Relaxed structures: amorphous SiO2/HfO2 with an oxide layer of 75% Pr and 25% Be

Each slab has the added oxide between SiO2 below and HfO2 above. Learned potentials melted, quenched and relaxed it. DFT then relaxed only its middle, for up to 12 steps.

A slab (Be2Hf24O107Pr6Si24), relaxed in r2SCAN:
163
Lattice="10.5 0 0 0 10.5 0 0 0 29" pbc="T T F"
O 7.487 4.775 5.265
O 4.785 4.361 5.374
O 6.222 2.207 5.537
O 2.153 3.563 5.734
O 9.976 4.324 5.698
O 9.567 6.902 5.73
Si 6.265 3.812 5.823
O 1.538 8.068 5.95
O 0.274 1.742 6.024
Si 8.825 5.439 6.027
O 9.984 9.557 6.119
O 6.051 10.086 6.097
O 8.296 1.01 6.19
Si 0.625 3.317 6.268
Si 3.409 4.463 6.257
O 2.889 5.972 6.278
O 4.306 8.141 6.354
Si 6.728 1.001 6.521
Si 10.488 8.053 6.468
Si 9.77 0.587 6.611
Si 2.859 7.511 6.718
Si 5.507 8.925 7.1
O 6.395 3.799 7.443
O 8.242 5.737 7.514
O 6.797 7.999 7.538
O 0.604 3.731 7.822
O 3.838 4.085 7.791
O 6.477 1.127 8.148
O 0.049 7.833 8.119
O 9.853 0.628 8.218
Si 7.15 6.618 8.331
O 2.609 7.785 8.302
O 4.895 9.647 8.418
Si 5.287 4.387 8.453
O 5.663 5.964 8.519
Si 1.274 8.185 9.137
Si 5.485 0.441 9.207
Si 1.024 3.645 9.372
O 1.67 5.099 9.526
O 4.356 1.5 9.602
O 0.931 9.688 9.636
Si 9.994 10.458 9.675
O 7.824 6.673 9.768
O 2.077 2.526 9.939
O 5.253 4.013 10.019
O 8.705 9.52 10.064
O 10.239 3.533 10.335
O 6.304 0.101 10.573
O 1.495 7.446 10.563
Si 3.425 2.132 10.763
Si 2.107 5.953 10.782
O 3.726 6.071 10.799
O 10.102 0.996 10.904
Si 7.471 9.597 11.151
Si 7.335 6.661 11.303
Si 4.714 4.911 11.453
O 6.745 8.183 11.471
Si 9.931 2.526 11.57
O 6.229 5.566 11.704
O 3.84 3.397 11.771
O 3.4 0.94 11.874
O 8.447 2.711 12.099
O 8.688 6.487 12.134
O 1.606 5.517 12.239
O 7.944 10.235 12.542
O 0.494 2.422 12.8
O 0.123 8.12 13.03
Pr 6.716 1.784 13.111
O 4.234 5.299 13.154
Pr 2.433 7.569 13.338
Si 9.451 7.081 13.431
Si 3.462 0.492 13.461
O 2.368 9.817 13.55
Pr 10.208 10.498 13.459
Pr 2.129 3.857 13.824
O 4.993 0.161 13.982
O 3.012 1.753 14.377
O 9.894 5.832 14.385
O 8.34 7.823 14.41
O 8.123 0.871 14.803
O 4.391 7.569 14.944
Hf 4.973 5.561 15.025
O 6.859 5.533 15.068
O 6.362 2.839 15.218
Pr 6.805 9.399 15.379
O 0.005 9.609 15.435
O 2.081 6.527 15.46
O 3.774 4.063 15.596
Hf 8.521 6.231 15.896
O 10.109 1.901 16.347
Hf 7.928 2.255 16.302
Pr 4.304 2.015 16.359
Si 1.1 5.976 16.635
O 1.144 4.32 16.766
Hf 3.537 7.768 16.806
O 10.204 6.613 16.924
Hf 0.282 0.005 17.024
O 8.601 4.3 16.983
O 4.892 9.288 17.032
O 6.61 0.88 17.108
O 2.111 1.011 17.136
Be 0.399 2.955 17.115
O 4.856 6.17 17.145
O 7.812 7.796 17.052
O 1.883 8.892 17.355
O 8.896 10.22 17.852
O 2.021 6.36 17.988
Be 7.659 0.734 18.385
O 8.142 2.236 18.529
O 3.262 2.947 18.523
O 0.565 2.751 18.687
Hf 8.425 8.545 18.849
Hf 1.94 4.462 18.933
Hf 2.128 1.391 19.04
Hf 8.81 4.019 18.995
Hf 5.371 6.157 19.044
O 3.863 7.866 19.015
Hf 5.228 9.432 19.01
Hf 1.569 8.325 19.224
O 6.507 7.805 19.263
O 10.217 7.832 19.268
O 0.743 10.324 19.308
O 7.126 5.119 19.462
O 7.059 10.297 19.526
O 3.655 0.101 19.573
O 0.053 5.047 19.585
O 3.662 5.277 19.66
O 5.362 3.849 21.201
O 1.859 3.852 21.203
O 8.857 3.851 21.2
O 1.864 9.102 21.207
O 5.357 9.1 21.201
O 8.858 9.1 21.203
O 1.859 1.13 21.399
O 5.357 1.128 21.4
O 8.859 1.127 21.397
O 1.86 6.38 21.397
O 5.36 6.377 21.395
O 8.86 6.379 21.398
Hf 0.109 0.017 21.688
Hf 3.608 0.015 21.689
Hf 7.107 0.015 21.685
Hf 0.109 5.267 21.685
Hf 3.609 5.265 21.684
Hf 7.108 5.265 21.684
Hf 1.859 2.603 22.788
Hf 5.359 2.603 22.788
Hf 8.858 2.603 22.785
Hf 1.861 7.851 22.79
Hf 5.36 7.852 22.785
Hf 8.86 7.852 22.788
O 0.108 1.458 23.212
O 3.607 1.456 23.214
O 7.109 1.457 23.21
O 0.106 3.899 23.159
O 3.61 3.898 23.159
O 7.109 3.899 23.162
O 0.11 6.706 23.212
O 3.611 6.704 23.21
O 7.11 6.706 23.209
O 0.108 9.148 23.163
O 3.612 9.147 23.165
O 7.106 9.149 23.16

A slab (Be2Hf24O107Pr6Si24), relaxed in r2SCAN:
163
Lattice="10.5 0 0 0 10.5 0 0 0 29" pbc="T T F"
O 8.751 1.072 5.314
O 0.899 1.515 5.431
O 9.747 3.645 5.522
O 7.981 8.925 5.592
O 6.188 0.344 5.792
O 3.649 1.097 5.846
O 9.071 6.394 5.798
Si 9.928 2.061 5.902
Si 7.746 10.481 6.031
O 7.373 4.471 6.171
Si 8.949 4.845 6.303
Si 2.13 1.106 6.429
Si 8.864 7.868 6.473
Si 5.07 1.144 6.644
O 10.311 8.581 6.552
O 5.533 2.681 6.811
O 1.906 10.106 7.006
Si 6.373 3.944 7.321
O 9.815 1.931 7.531
O 8.029 0.079 7.637
O 2.064 2.247 7.563
O 5.334 5.141 7.662
Si 0.784 9.171 7.689
O 9.45 4.824 7.86
O 8.181 7.773 7.958
O 4.922 0.519 8.144
O 1.421 7.861 8.375
Si 9.256 0.728 8.47
O 7.304 3.575 8.615
O 10.433 10.126 8.701
O 3.167 4.187 8.811
Si 4.35 5.271 8.931
Si 2.384 2.801 9.026
O 3.718 6.763 9.01
Si 8.458 4.618 9.155
Si 7.738 7.617 9.486
Si 2.546 7.712 9.569
O 6.203 8.084 9.644
Si 4.802 1.097 9.682
O 3.256 1.639 9.813
O 7.926 6.015 9.766
O 1.065 2.959 9.92
O 3.507 8.971 9.931
O 8.807 0.814 10.051
O 5.667 2.359 10.281
O 5.065 4.938 10.325
O 8.8 8.512 10.339
O 9.133 3.789 10.372
Si 5.048 8.825 10.556
O 5.419 10.419 10.572
O 1.707 7.281 10.865
Si 9.263 9.929 10.998
Si 0.119 3.608 11.062
Si 5.194 3.624 11.279
O 0.678 5.03 11.489
O 0.192 10.137 11.636
O 5.103 8.219 12.009
Si 1.215 6.412 12.134
O 8.039 10.147 12.115
Pr 7.904 2.176 12.191
O 3.963 3.239 12.229
O 6.488 3.938 12.208
O 10.349 2.578 12.25
Pr 1.793 0.98 12.8
O 10.441 7.086 12.921
Be 5.146 9.273 13.097
O 4.119 10.418 13.117
O 2.382 6.199 13.185
Si 7.942 9.792 13.719
Be 4.598 1.185 13.788
O 5.987 1.871 13.91
O 6.484 9.237 14.073
O 9.341 9.104 14.193
O 8.25 0.803 14.3
Pr 5.041 4.234 14.32
Si 10.117 7.678 14.395
O 0.703 1.208 14.729
O 3.388 1.652 14.759
O 6.797 5.439 15.206
Hf 2.592 6.361 15.187
O 9.03 6.85 15.226
O 1.004 7.805 15.242
O 2.84 4.439 15.333
O 4.366 7.01 15.281
Hf 6.788 1.457 15.81
Hf 9.764 0.791 15.872
O 5.101 0.252 16.128
Si 3.546 0.762 16.102
O 8.54 2.473 16.099
Si 7.966 5.975 16.1
O 5.482 2.994 16.225
O 2.663 9.941 16.377
Pr 5.467 8.523 16.596
O 7.763 10.072 16.6
O 10.325 9.659 16.925
O 8.84 4.981 16.983
Pr 1.852 3.471 17.183
O 2.194 6.374 17.248
O 7.379 7.107 17.307
Hf 1.534 8.453 17.385
O 3.435 1.687 17.485
O 10.389 1.815 17.62
Hf 8.781 8.695 17.839
O 6.994 1.916 17.939
O 10.319 7.371 17.88
Hf 8.796 3.313 18.112
Hf 5.147 3.091 18.18
O 3.524 8.238 18.207
O 6.485 4.479 18.388
O 0.264 4.248 18.549
O 3.635 4.413 18.512
O 5.851 9.703 18.803
O 1.339 9.688 19.031
Hf 3.372 6.361 19.081
O 8.803 9.999 19.305
Pr 3.544 10.482 19.297
Hf 7.051 0.59 19.422
Hf 0.11 0.751 19.381
Hf 10.298 5.967 19.36
Hf 7.068 6.051 19.389
O 8.625 4.778 19.676
O 5.247 1.828 19.823
O 8.809 2.002 19.831
O 5.237 6.873 19.779
O 8.626 7.347 19.763
O 1.698 1.811 19.852
O 1.636 6.9 19.869
O 3.456 0.717 21.489
O 6.96 0.716 21.489
O 10.454 0.722 21.491
O 3.454 5.965 21.493
O 6.955 5.966 21.491
O 10.462 5.972 21.496
O 3.457 3.243 21.686
O 6.959 3.242 21.685
O 10.457 3.25 21.682
O 3.457 8.492 21.688
O 6.959 8.492 21.686
O 10.459 8.498 21.685
Hf 1.705 2.131 21.971
Hf 5.207 2.129 21.973
Hf 8.709 2.13 21.974
Hf 1.707 7.379 21.98
Hf 5.207 7.379 21.976
Hf 8.709 7.381 21.975
Hf 3.456 4.714 23.076
Hf 6.958 4.714 23.075
Hf 10.458 4.716 23.077
Hf 3.458 9.966 23.073
Hf 6.959 9.965 23.074
Hf 10.458 9.968 23.075
O 1.706 0.76 23.444
O 5.207 0.758 23.445
O 8.706 0.758 23.45
O 5.206 6.007 23.449
O 8.705 6.008 23.447
O 1.705 3.566 23.5
O 5.208 3.566 23.499
O 8.709 3.567 23.502
O 1.707 6.009 23.456
O 1.707 8.819 23.503
O 5.208 8.817 23.5
O 8.709 8.817 23.502

A slab (Be2Hf24O107Pr6Si24), relaxed in r2SCAN:
163
Lattice="10.5 0 0 0 10.5 0 0 0 29" pbc="T T F"
O 8.5 3.417 5.007
O 6.526 1.433 5.526
Si 7.221 2.867 5.927
O 3.839 0.305 6.095
O 5.876 3.805 6.14
Si 9.366 3.855 6.397
Si 5.399 0.698 6.492
O 9.153 5.465 6.549
O 0.466 3.497 6.617
O 6.089 9.77 6.76
O 1.533 9.385 6.947
Si 2.679 0.043 7.243
O 3.312 3.668 7.24
O 8.234 2.994 7.279
O 7.688 7.738 7.337
O 1.906 1.447 7.475
Si 1.785 3.06 7.542
Si 4.943 3.433 7.451
O 5.182 1.82 7.682
Si 8.811 6.591 7.67
O 10.291 7.312 7.862
Si 6.584 8.789 7.927
Si 1.046 8.331 8.125
O 5.242 8.067 8.55
O 5.672 4.279 8.63
O 2.461 7.602 8.569
O 3.459 9.999 8.589
O 8.081 5.749 8.868
O 1.367 3.552 9.038
O 7.314 9.8 8.976
Si 3.756 8.474 9.121
O 0.505 9.265 9.339
Si 6.712 5.148 9.553
O 5.758 6.265 10.238
O 8.929 8.172 10.458
Si 7.722 9.29 10.504
O 3.195 2.926 10.618
Si 1.632 3.378 10.621
O 3.934 8.231 10.725
Si 0.007 8.506 10.685
O 7.362 4.405 10.808
O 0.888 7.213 11.011
Si 5.308 7.434 11.243
O 6.501 8.547 11.258
O 0.692 2.293 11.403
O 1.134 4.736 11.355
O 5.852 2.425 11.461
O 8.342 10.429 11.476
Si 4.269 2.634 11.823
O 8.595 2.501 11.876
Si 7.159 3.272 11.967
O 0.234 9.478 11.973
Si 0.926 6.083 12.217
O 3.759 1.264 12.498
Si 10.055 2.473 12.569
O 4.138 3.96 12.7
O 4.988 6.839 12.684
Si 9.453 10.232 12.659
O 2.277 6.278 13.078
O 10.171 6.44 13.207
O 10.065 1.033 13.384
O 7.04 3.944 13.411
Pr 2.816 8.606 13.51
O 10.298 3.578 13.701
O 4.909 9.753 13.729
Pr 7.595 6.207 13.791
O 8.85 9.323 13.814
Si 4.231 0.739 13.987
Hf 3.993 5.412 13.957
O 2.781 0.286 14.628
O 5.229 1.714 14.689
Be 0.001 7.085 14.718
O 6.381 7.792 14.819
Be 5.819 9.183 14.853
O 5.696 5.498 15.025
O 1.078 8.24 15.001
O 3.49 7.083 15.313
O 3.714 4.006 15.424
Si 8.693 9.222 15.441
O 8.986 7.598 15.503
O 7.258 10.026 15.615
Hf 10.164 3.989 15.659
O 8.353 4.968 15.804
O 0.38 5.961 15.793
Pr 6.205 3.333 15.994
Pr 1.11 0.669 16.159
O 1.464 3.108 16.155
Hf 5.333 6.976 16.441
O 5.08 9.239 16.399
O 9.49 2.342 16.531
O 9.691 9.902 16.489
Si 2.744 3.928 16.686
Hf 1.834 7.327 16.731
Si 6.258 10.221 16.942
O 5.928 1.236 17.28
O 2.483 5.396 17.299
Hf 8.961 6.351 17.259
O 7.087 7.247 17.456
O 2.001 9.275 17.457
O 5.331 5.125 17.608
O 3.325 3.202 18.032
O 10.101 4.645 17.98
O 3.817 7.394 18.029
O 7.386 3.271 18.145
O 0.065 7.291 18.12
O 6.923 9.641 18.283
O 0.875 1.448 18.553
Hf 9.366 2.638 18.573
Pr 10.206 9.684 18.997
O 3.735 0.617 19.113
Hf 3.847 5.484 19.088
Hf 3.321 9.159 19.114
O 8.656 1.01 19.313
O 8.325 6.189 19.277
Hf 2.503 2.132 19.487
Hf 6.854 4.66 19.49
Hf 6.869 7.901 19.485
Pr 6.335 1.069 19.628
O 2.011 6.22 19.718
Hf 0.212 5.591 19.759
O 5.558 6.289 19.821
O 5.095 3.698 20.044
O 1.38 3.765 20.058
O 5.185 9.035 20.064
O 1.669 9.193 20.114
O 8.702 3.843 20.156
O 8.508 8.772 20.151
O 3.35 2.29 21.716
O 6.847 2.294 21.718
O 10.353 2.297 21.714
O 3.352 7.542 21.707
O 6.851 7.545 21.711
O 10.351 7.547 21.715
O 3.351 4.816 21.903
O 6.853 4.82 21.906
O 10.35 4.824 21.912
O 3.353 10.068 21.909
O 6.853 10.073 21.904
O 10.353 10.073 21.901
Hf 1.598 3.705 22.198
Hf 5.101 3.701 22.197
Hf 8.602 3.707 22.199
Hf 1.602 8.956 22.193
Hf 5.103 8.955 22.193
Hf 8.603 8.956 22.194
Hf 3.352 1.039 23.3
Hf 6.853 1.038 23.299
Hf 10.353 1.04 23.296
Hf 3.353 6.289 23.291
Hf 6.852 6.292 23.294
Hf 10.352 6.294 23.3
O 1.598 2.332 23.672
O 5.097 2.334 23.676
O 8.604 2.332 23.669
O 1.604 5.143 23.723
O 5.102 5.143 23.717
O 8.6 5.144 23.728
O 1.604 7.584 23.666
O 5.101 7.584 23.665
O 8.601 7.586 23.667
O 1.6 10.39 23.722
O 5.105 10.392 23.721
O 8.603 10.391 23.722

A slab (Be2Hf24O107Pr6Si24), relaxed in r2SCAN:
163
Lattice="10.5 0 0 0 10.5 0 0 0 29" pbc="T T F"
O 1.021 2.878 5.418
O 8.848 3.365 5.398
O 9.662 0.844 5.549
O 8.934 8.699 5.546
O 3.728 3.622 5.584
O 1.872 5.429 5.605
O 8.555 5.945 5.628
O 5.6 1.878 5.886
Si 10.038 2.383 5.938
O 6.349 4.383 5.88
Si 2.183 3.877 6.014
Si 7.954 4.515 6.144
O 3.03 7.819 6.232
Si 5.149 3.364 6.332
Si 9.135 7.288 6.347
Si 8.817 10.15 6.281
O 4.617 9.996 6.401
O 7.244 10.468 6.397
O 0.26 7.228 6.525
Si 1.817 6.752 6.56
Si 5.798 0.552 6.777
Si 4.233 8.568 7.067
O 5.679 7.827 7.262
O 10.024 2.492 7.566
O 2.139 3.711 7.635
O 8.223 7.359 7.706
O 8.171 4.303 7.76
O 9.385 9.998 7.782
O 4.959 3.397 7.96
O 2.187 6.271 8.072
O 5.723 0.973 8.359
Si 6.803 7.678 8.431
Si 9.48 3.697 8.508
O 0.044 4.913 8.611
O 3.749 8.803 8.581
O 1.15 9.013 8.579
Si 1.66 4.864 8.667
Si 5.239 2.308 9.139
Si 10.202 9.527 9.063
O 6.319 6.421 9.326
O 6.87 8.955 9.394
Si 2.503 9.025 9.556
O 3.867 2.324 10.024
O 8.954 3.381 9.985
O 9.342 8.484 10.022
O 0.054 0.199 10.124
O 6.448 2.628 10.185
O 2.075 4.429 10.162
O 4.587 4.714 10.312
O 2.835 10.311 10.482
O 2.498 7.712 10.559
Si 5.699 5.803 10.651
Si 7.883 9.11 10.675
O 8.134 0.233 10.838
Si 3.414 3.704 10.765
Si 7.624 3.435 10.882
O 6.988 4.947 11.266
Si 9.659 0.476 11.472
O 4.938 6.76 11.704
O 10.214 1.917 11.88
Si 3.459 7.528 11.893
O 7.496 8.302 11.967
Si 2.956 10.263 12.141
Pr 0.016 6.408 12.193
O 8.136 3.218 12.416
O 3.29 3.589 12.363
O 3.965 8.983 12.402
O 1.546 9.861 12.674
O 0.083 4.309 12.838
O 9.527 10.081 12.794
O 3.639 1.069 12.855
Be 7.435 4.714 12.919
O 2.593 6.599 12.857
Si 9.786 2.954 13.044
O 8.418 5.82 13.411
Be 0.325 9.508 13.516
Si 3.122 2.454 13.602
O 10.41 7.924 13.736
O 6.365 4.393 13.968
O 1.609 2.308 14.077
Pr 4.29 5.581 14.293
Pr 8.048 8.714 14.268
O 9.486 2.321 14.49
O 4.043 3.088 14.785
O 6.079 6.968 14.956
O 0.394 9.994 15.051
Hf 7.525 5.665 15.218
Hf 0.56 1.328 15.558
Pr 6.717 2.01 15.606
O 7.728 10.457 15.847
O 2.827 6.422 15.87
O 8.832 7.054 15.885
Pr 0.782 7.798 15.92
O 7.763 3.944 16.215
O 2.338 1.296 16.523
O 2.373 8.817 17.204
O 10.098 1.513 17.346
Pr 3.334 3.416 17.326
O 4.895 1.617 17.44
O 4.748 5.334 17.412
O 9.868 8.862 17.512
O 9.959 5.278 17.628
Hf 3.598 7.159 17.591
O 4.776 8.916 17.613
O 7.563 1.919 17.788
Hf 3.303 10.498 17.797
Hf 8.559 10.413 17.939
Hf 8.863 7.167 18.017
Hf 8.41 3.833 18.135
O 7.386 5.695 18.229
O 7.454 8.511 18.271
O 2.147 6.316 18.617
O 1.561 3.461 18.704
O 2.041 0.531 19.147
Hf 0.523 1.697 19.235
Hf 5.959 1.8 19.224
Hf 5.674 5.175 19.23
Hf 0.653 5.232 19.262
Hf 5.821 8.979 19.299
O 7.035 0.115 19.382
O 4.461 3.514 19.548
O 6.966 3.592 19.519
O 4.536 0.092 19.642
O 9.617 0.294 19.637
O 4.799 7.059 19.56
O 9.733 3.51 19.677
O 9.779 6.809 19.723
O 0.427 1.793 21.34
O 0.428 5.288 21.344
O 0.428 8.793 21.342
O 5.68 1.796 21.359
O 5.678 5.294 21.359
O 5.681 8.79 21.358
O 3.152 1.792 21.547
O 8.399 1.789 21.543
O 3.154 5.288 21.549
O 8.399 5.29 21.537
O 3.155 8.793 21.548
O 8.4 8.789 21.534
Hf 4.269 0.042 21.841
Hf 9.516 0.039 21.821
Hf 4.27 3.539 21.845
Hf 9.517 3.54 21.822
Hf 4.271 7.041 21.842
Hf 9.518 7.039 21.822
Hf 1.676 1.789 22.93
Hf 6.935 1.788 22.941
Hf 1.68 5.287 22.932
Hf 6.936 5.289 22.938
Hf 1.679 8.79 22.929
Hf 6.937 8.787 22.936
O 0.384 0.045 23.295
O 5.639 0.042 23.313
O 0.385 3.539 23.297
O 5.641 3.543 23.318
O 0.386 7.04 23.296
O 5.64 7.041 23.318
O 2.825 0.04 23.362
O 8.083 0.034 23.355
O 2.827 3.537 23.366
O 8.084 3.54 23.355
O 2.826 7.04 23.358
O 8.084 7.039 23.352

A slab (Be2Hf24O107Pr6Si24), relaxed in r2SCAN:
163
Lattice="10.5 0 0 0 10.5 0 0 0 29" pbc="T T F"
O 0.058 4.29 5.148
O 0.013 8.662 5.14
O 8.322 10.027 5.219
O 9.067 2.102 5.257
O 1.52 6.485 5.391
O 8.272 7.332 5.414
O 6.614 1.457 5.538
O 2.605 4.09 5.513
O 2.578 8.879 5.48
O 8.034 4.657 5.61
Si 9.26 3.594 5.817
Si 9.034 8.709 5.79
Si 8.101 0.973 5.893
Si 1.323 4.971 5.888
Si 1.286 8.006 5.868
O 4.821 10.1 5.903
O 4.25 2.17 5.997
O 4.728 7.453 6.034
O 4.949 4.838 6.336
Si 3.943 8.838 6.33
Si 5.319 1.043 6.393
Si 3.852 3.66 6.426
Si 8.076 6.075 6.417
Si 5.199 6.271 7.04
O 6.773 6.34 7.301
O 9.481 3.463 7.434
O 9.126 8.83 7.414
O 8.233 0.871 7.516
O 1.112 4.947 7.516
O 9.29 6.03 7.499
O 1.049 8.034 7.481
O 3.565 8.89 7.909
O 5.707 0.946 7.983
O 3.523 3.583 7.986
Si 10.117 4.784 8.138
Si 10.39 8.672 8.417
O 4.507 6.543 8.488
Si 7.152 0.854 8.735
O 1.491 1.993 8.762
O 0.174 10.2 8.828
Si 3.978 7.917 9.191
Si 2.715 3.013 9.26
O 7.423 9.972 9.489
Si 0.829 0.846 9.694
O 10.089 4.77 9.711
O 7.147 2.094 9.789
O 10.119 7.835 9.771
O 5.283 8.539 9.976
O 2.179 4.236 10.104
O 3.564 2.072 10.342
O 2.857 7.554 10.258
Si 6.627 9.124 10.601
O 1.923 0.132 10.681
O 10.288 1.601 10.72
O 7.98 4.172 11.133
O 7.733 7.937 11.062
Si 6.937 2.934 11.156
Si 9.453 4.713 11.175
Si 9.374 7.763 11.197
O 5.52 3.667 11.396
Si 2.88 1.158 11.495
Pr 2.041 5.856 11.494
O 9.621 6.224 11.725
O 6.448 9.981 11.931
O 10.451 3.862 12.125
Si 0.165 2.23 12.177
O 9.882 8.65 12.423
O 1.779 2.029 12.451
O 7.213 2.018 12.464
O 3.798 0.498 12.604
O 3.521 4.837 12.801
Si 4.918 4.078 12.872
Be 8.307 1.435 13.424
O 9.813 1.587 13.352
Hf 5.64 0.722 13.539
O 6.026 5.069 13.582
Pr 7.615 8.546 13.596
O 4.802 2.7 13.736
O 5.435 9.174 14.097
O 7.532 0.477 14.343
O 0.088 6.405 14.639
Pr 0.575 8.595 14.698
Pr 2.752 1.931 14.861
Si 6.781 5.283 14.988
O 8.125 4.393 15.06
O 7.268 6.851 15.198
O 3.768 7.16 15.336
O 9.073 9.071 15.277
O 4.892 0.734 15.503
O 2.432 10.014 15.52
O 0.913 3.718 15.569
Hf 4.285 9.018 15.678
Hf 9.944 5.034 15.776
Be 4.189 5.934 16.132
O 5.696 5.318 16.264
O 3.613 3.217 16.563
Pr 7.773 10.334 16.668
O 5.902 8.819 16.966
O 1.634 1.666 17.158
Hf 6.999 7.015 17.297
O 0.745 8.615 17.291
O 7.636 2.06 17.398
Hf 1.848 3.697 17.431
O 3.265 5.628 17.382
O 0.664 5.584 17.465
O 8.538 5.68 17.46
Hf 2.06 10.324 17.645
Pr 5.285 2.044 17.667
O 3.358 8.516 17.731
O 9.582 0.258 18.107
Hf 1.907 7.092 18.099
O 8.305 8.3 18.096
O 3.903 0.309 18.344
O 10.393 3.484 18.385
O 5.599 6.898 18.747
Hf 9.01 2.113 18.768
Hf 4.362 5.22 19.132
Hf 9.613 5.294 19.128
Hf 9.902 8.992 19.071
Hf 4.993 9.125 19.065
O 5.597 3.69 19.239
O 6.435 10.485 19.231
O 2.666 3.882 19.392
O 0.31 7.163 19.496
O 1.261 10.009 19.459
O 8.233 3.826 19.77
O 2.89 6.615 19.838
O 8.61 1.216 20.527
O 0.685 1.783 20.703
O 3.737 9.426 20.669
O 0.404 4.978 20.814
O 8.654 6.081 20.877
O 8.826 8.912 20.932
O 5.237 5.295 20.993
O 6.142 8.669 21.074
Hf 1.745 3.464 21.238
Hf 7.171 0.015 21.341
Hf 2.031 0.119 21.274
Hf 6.729 3.777 21.259
O 6.034 1.855 21.414
Hf 1.637 6.726 21.496
O 1.179 8.695 21.61
O 3.058 2.015 21.765
Hf 7.309 7.199 22.021
Hf 9.729 1.7 22.184
O 2.673 4.921 22.244
O 8.362 3.195 22.306
Hf 9.517 5.008 22.401
Hf 4.517 8.835 22.477
Hf 9.902 8.979 22.643
O 7.239 5.271 22.708
O 3.22 7.249 22.703
O 8.551 0.157 22.85
O 0.549 0.251 22.794
Hf 4.644 1.605 22.847
O 0.325 3.388 22.827
Hf 4.527 5.508 22.808
O 0.1 6.668 22.887
O 3.322 10.397 23.007
O 5.835 10.416 22.967
O 5.606 7.221 23.241
O 4.974 3.556 23.322
O 8.368 7.957 23.414

A slab (Be2Hf24O107Pr6Si24), relaxed in r2SCAN:
163
Lattice="10.5 0 0 0 10.5 0 0 0 29" pbc="T T F"
O 4.976 3.59 5.298
O 7.311 4.863 5.35
O 5.118 6.359 5.359
O 6.064 8.851 5.41
O 5.819 0.955 5.5
O 8.28 0.032 5.631
O 8.697 2.614 5.604
O 0.345 1.408 5.677
O 3.318 1.573 5.777
Si 5.746 4.946 5.815
O 3.46 8.271 6.013
Si 6.719 10.214 6.035
Si 4.845 2.131 6.05
O 9.864 5.05 6.108
Si 5.002 7.804 6.088
Si 9.296 1.217 6.18
Si 8.514 4.124 6.162
Si 1.825 1.175 6.354
O 1.703 10.051 6.36
O 1.164 7.209 6.565
Si 2.095 8.552 6.84
Si 0.31 5.913 7.139
O 5.679 4.941 7.447
O 1.847 2.175 7.643
O 5.481 2.404 7.56
O 7.958 3.794 7.659
O 5.318 7.782 7.688
O 6.62 9.999 7.673
O 9.252 0.925 7.81
O 1.253 4.799 7.872
Si 6.4 3.652 8.131
O 9.771 6.56 8.165
O 2.117 8.838 8.439
Si 1.799 3.466 8.621
Si 5.643 9.071 8.621
O 8.858 8.914 8.839
O 4.357 10.012 8.939
Si 8.944 0.042 9.108
O 3.254 3.974 9.084
Si 9.64 7.522 9.459
Si 2.95 9.554 9.646
O 6.346 3.771 9.74
O 7.605 0.581 9.862
O 0.993 2.769 9.856
O 4.549 6.207 9.941
O 6.097 8.392 10.02
O 10.179 0.348 10.103
O 0.482 7.834 10.241
Si 3.47 5.03 10.31
O 2.215 0.34 10.362
Si 0.889 1.307 10.575
O 8.77 6.628 10.663
O 2.149 5.72 10.796
Si 4.864 7.54 10.773
O 3.529 8.525 10.802
Be 1.116 6.749 11.17
Si 7.103 1.051 11.336
Si 5.748 3.587 11.264
O 5.755 1.943 11.397
O 4.2 4.09 11.419
O 9.529 4.097 11.865
Si 9.368 5.71 12.043
O 0.482 1.787 12.095
O 8.347 1.766 12.053
O 6.665 10.24 12.126
O 5.516 7.311 12.204
Pr 7.782 8.294 12.268
O 0.262 6.385 12.394
Si 9.619 2.617 12.526
O 6.532 4.269 12.45
O 8.331 6.082 13.249
Pr 4.808 10.13 13.572
O 2.663 9.176 13.802
Pr 5.835 5.77 14.061
O 9.61 2.653 14.164
O 6.247 8.524 14.324
O 8.719 9.125 14.329
O 3.685 6.913 14.717
O 4.142 4.151 14.826
O 6.391 1.204 14.939
Si 2.53 8.097 14.941
Be 0.422 2.624 15.008
O 3.76 1.016 15.067
Si 7.59 8.424 15.249
O 0.966 4.049 15.278
Hf 2.569 5.293 15.299
O 1.296 7.055 15.352
Pr 8.988 4.992 15.618
O 7.462 6.842 15.623
Hf 5.095 2.509 15.694
O 6.736 3.988 15.82
O 0.768 1.426 15.909
Pr 8.469 0.809 15.959
Hf 2.44 0.524 16.446
O 2.538 8.909 16.397
O 7.655 9.103 16.711
O 3.232 2.409 17.077
O 9.285 2.879 17.202
O 2.615 5.539 17.224
O 10.459 5.814 17.449
O 5.164 8.93 17.484
O 0.034 9.131 17.472
O 5.692 2.36 17.623
O 5.297 5.812 17.63
Hf 1.186 7.513 17.607
Pr 1.208 3.592 17.72
O 7.889 5.71 17.704
Hf 6.55 7.543 17.851
Hf 6.555 4.208 17.955
O 2.889 0.338 18.431
O 8.23 0.559 18.37
O 2.775 7.568 18.89
Hf 4.134 2.194 19.014
Hf 9.342 9.448 19.016
Hf 3.831 5.71 19.072
Hf 9.267 5.809 19.149
O 8.076 7.79 19.13
Hf 4.101 9.276 19.059
Hf 9.04 2.239 19.159
O 2.843 3.914 19.29
O 7.878 3.855 19.415
O 5.255 4.043 19.549
O 0.097 7.443 19.498
O 5.155 0.511 19.632
O 10.437 0.648 19.61
O 10.418 4.017 19.577
O 5.318 7.479 19.594
O 4.09 2.276 21.226
O 9.341 2.272 21.225
O 4.093 5.769 21.221
O 9.34 5.774 21.221
O 4.09 9.285 21.218
O 9.339 9.284 21.217
O 1.366 2.274 21.424
O 6.616 2.271 21.415
O 1.363 5.771 21.418
O 6.614 5.767 21.421
O 1.363 9.276 21.414
O 6.613 9.271 21.418
Hf 0.247 0.524 21.709
Hf 5.497 0.521 21.706
Hf 0.249 4.021 21.712
Hf 5.497 4.018 21.712
Hf 0.25 7.524 21.705
Hf 5.503 7.519 21.708
Hf 2.834 2.272 22.812
Hf 8.081 2.268 22.807
Hf 2.835 5.771 22.803
Hf 8.085 5.768 22.806
Hf 2.834 9.276 22.802
Hf 8.086 9.273 22.803
O 1.681 0.521 23.236
O 4.123 0.524 23.18
O 6.93 0.521 23.232
O 9.372 0.521 23.182
O 1.685 4.025 23.238
O 4.125 4.023 23.184
O 6.933 4.017 23.236
O 9.373 4.023 23.18
O 1.688 7.524 23.226
O 4.127 7.525 23.173
O 6.938 7.519 23.233
O 9.377 7.525 23.174
